Relaxed structures: amorphous In62Hf30Sn8 oxide

A learned potential made each cell by melting and quenching, and DFT then relaxed it at 0 K.

A cell of the glass, with its volume free (Hf11In22O61Sn3), relaxed in r2SCAN+rVV10:
97
Lattice="10.8536 0 0 0 10.8536 0 0 0 10.8536" pbc="T T T"
O 2.49 1.002 0.019
O 2.768 3.809 0.13
O 5.308 6.509 0.407
O 0.287 4.648 0.518
In 3.622 8.203 0.489
O 8.467 2.819 0.635
O 10.846 1.769 0.717
O 5.758 3.708 0.767
Hf 1.03 10.688 0.777
O 7.782 0.279 0.893
In 6.926 7.667 1.046
O 5.351 1.138 1.216
In 10.303 6.981 1.195
O 5.498 9.222 1.31
Hf 2.018 5.081 1.608
O 8.774 8.259 1.688
O 2.68 9.664 1.807
Hf 6.946 2.339 1.946
Hf 10.017 3.466 1.947
O 1.368 7 2.013
In 5.241 5.205 2.134
O 9.348 5.509 2.234
O 10.695 10.347 2.41
In 4.435 10.717 2.527
In 8.486 10.087 2.594
O 0.854 4.133 2.945
O 6.728 6.499 2.891
O 3.453 4.51 2.96
O 4.204 7.24 2.979
O 8.352 3.563 3.135
O 7.608 0.998 3.399
O 5.84 3.366 3.406
In 2.393 8.208 3.464
O 10.365 1.967 3.578
O 3.638 1.459 3.723
Hf 8.267 5.54 4.023
O 7.326 9.125 4.12
Hf 5.691 7.912 4.296
O 4.633 9.7 4.293
Hf 0.17 0.04 4.357
Hf 4.223 3.219 4.479
O 1.853 9.868 4.537
In 0.695 3.283 4.804
O 10.052 9.094 4.799
In 8.4 2.211 4.975
O 1.572 7.01 4.981
O 9.796 6.075 5.165
O 7.714 4.172 5.436
O 6.993 6.636 5.417
In 3.355 0.226 5.456
O 1.4 1.353 5.524
O 2.441 4.028 5.577
O 9.608 0.512 5.825
O 4.845 4.702 5.894
O 4.412 7.553 5.852
Sn 10.735 7.621 5.918
In 8.017 10.013 5.907
In 3.057 6.036 5.994
O 7.046 1.05 6.271
O 10.083 3.085 6.267
O 4.447 2.067 6.363
Hf 6.593 5.167 6.765
O 6.745 8.98 7.186
O 3.715 10.173 7.21
In 0.155 1.351 7.287
In 3.163 3.389 7.501
O 9.402 8.649 7.496
O 0.974 7.571 7.637
In 4.762 8.484 7.657
Hf 6.125 1.825 7.844
O 7.233 3.48 7.892
O 8.391 5.869 7.882
O 0.946 10.405 7.881
In 9.343 4.044 7.962
O 3.027 5.533 8.043
O 5.851 6.599 8.242
Hf 7.769 7.7 8.339
O 1.962 1.997 8.4
O 0.463 4.401 8.557
O 4.772 3.519 8.866
Sn 0.073 8.988 8.937
O 9.948 2.183 8.954
In 2.863 10.805 8.975
O 7.409 0.787 9.144
In 1.257 6.139 9.199
O 4.829 0.937 9.275
In 4.553 5.463 9.625
O 4.406 9.121 9.62
O 10.414 7.284 9.974
O 7.36 8.547 10.038
In 0.998 2.94 10.073
O 1.678 9.227 10.258
O 10.241 10.381 10.305
Sn 8.993 1.154 10.39
In 6.121 10.409 10.42
O 2.766 6.382 10.681
In 4.266 2.394 10.761

A cell of the glass, with its volume free (Hf11In24O64Sn3), relaxed in r2SCAN+rVV10:
102
Lattice="10.9643 0 0 0 10.9643 0 0 0 10.9643" pbc="T T T"
O 3.614 5.676 0.072
O 8.603 10.821 0.155
In 8.362 5.73 0.265
Hf 0.204 3.218 0.353
In 5.212 4.396 0.659
O 1.452 1.536 0.809
O 2.051 8.313 0.856
In 4.136 9.113 1.041
O 8.729 7.779 1.196
In 10.771 8.262 1.185
O 10.803 10.394 1.205
O 6.076 9.869 1.275
O 4.256 2.63 1.387
O 0.465 6.397 1.521
In 5.433 0.877 1.678
O 9.727 2.605 1.711
Hf 2.511 6.292 1.677
O 1.47 4.124 1.763
Hf 8.938 0.729 1.987
O 7.294 1.952 2.075
O 6.525 5.098 2.175
O 9.101 5.333 2.245
O 4.213 7.472 2.24
O 3.396 10.691 2.195
Hf 1.405 0.178 2.333
O 3.92 5.056 2.697
Hf 7.98 3.764 2.971
In 3.026 3.19 3.093
In 0.076 5.061 3.198
Hf 5.429 6.395 3.347
O 10.597 0.7 3.45
In 8.691 7.169 3.365
O 10.264 8.678 3.528
O 6.78 7.947 3.57
O 8.061 10.809 3.62
O 2.12 1.425 3.734
O 1.89 6.49 3.69
O 5.233 0.723 3.797
O 1.782 9.622 3.884
O 9.558 3.695 4.339
Hf 3.615 10.627 4.3
O 6.826 3.174 4.492
O 1.283 3.905 4.508
O 7.533 5.592 4.574
Sn 0.904 7.958 4.723
O 10.312 6.437 4.76
In 6.994 1.232 4.899
In 0.091 2.245 4.855
O 4.423 8.947 4.93
In 9.712 10.299 4.912
O 3.932 3.545 5.038
O 4.715 6.154 5.242
In 6.519 9.052 5.275
In 2.623 5.241 5.421
In 5.873 4.458 5.833
O 9.117 1.194 5.907
O 3.086 0.497 6.015
In 9.052 5.206 6.057
O 2.014 7.118 6.218
O 8.476 9.183 6.226
O 0.333 9.412 6.312
O 6.334 10.907 6.335
In 3.974 7.754 6.683
O 0.634 1.457 6.802
In 3.521 2.445 6.801
O 5.56 2.802 7.077
O 5.909 8.427 7.218
O 10.087 3.788 7.315
O 2.493 4.259 7.338
Sn 1.685 10.801 7.314
O 7.223 5.075 7.463
O 9.863 6.448 7.615
Hf 9.783 1.889 7.812
In 9.899 8.456 7.831
O 2.994 9.316 7.774
Hf 7.599 10.514 7.855
O 4.556 6.204 8.109
O 9.688 10.692 8.242
O 7.85 1.642 8.308
O 3.195 1.147 8.447
In 6.595 6.905 8.451
In 0.137 5.114 8.645
In 6.595 3.302 8.784
O 8.048 8.661 8.859
Hf 4.385 10.445 9.036
Hf 3.229 5.092 9.094
O 1.684 6.441 9.104
O 1.331 10.525 9.317
O 6.296 10.498 9.305
O 4.525 3.519 9.652
In 1.934 8.41 9.669
O 10.47 1.807 9.796
O 1.66 3.715 9.886
O 10.687 8.622 9.94
O 4.05 8.716 9.977
Sn 10.448 10.742 10.155
O 10.052 4.718 10.425
In 3.058 2.089 10.451
O 6.761 6.919 10.509
O 7.079 4.096 10.623
O 4.236 0.399 10.777
In 7.405 8.981 10.922
